Relaxed crystal structures

Fe5Si3 (Cmmm), relaxed in revTPSS:
{"group": "Cmmm", "cell": {"a": 5.475, "b": 7.769, "c": 3.871}, "sites": [["Fe", "2a", 0, 0, 0], ["Fe", "4e", 0.25, 0.25, 0], ["Fe", "4h", 0.258, 0, 0.5], ["Si", "2b", 0.5, 0, 0], ["Si", "4j", 0, 0.243, 0.5]]}

Fe7Si3 (R-3m), relaxed in r2SCAN:
{"group": "R-3m", "cell": {"a": 3.922, "c": 24.092}, "sites": [["Si", "3a", 0, 0, 0], ["Fe", "6c", 0, 0, 0.1029], ["Si", "6c", 0, 0, 0.2021], ["Fe", "6c", 0, 0, 0.3005], ["Fe", "6c", 0, 0, 0.4001], ["Fe", "3b", 0, 0, 0.5]]}

FeAl (P213), relaxed in revTPSS:
{"group": "P2_13", "cell": {"a": 4.644}, "sites": [["Fe", "4a", 0.1421, 0.1421, 0.1421], ["Al", "4a", 0.8473, 0.8473, 0.8473]]}
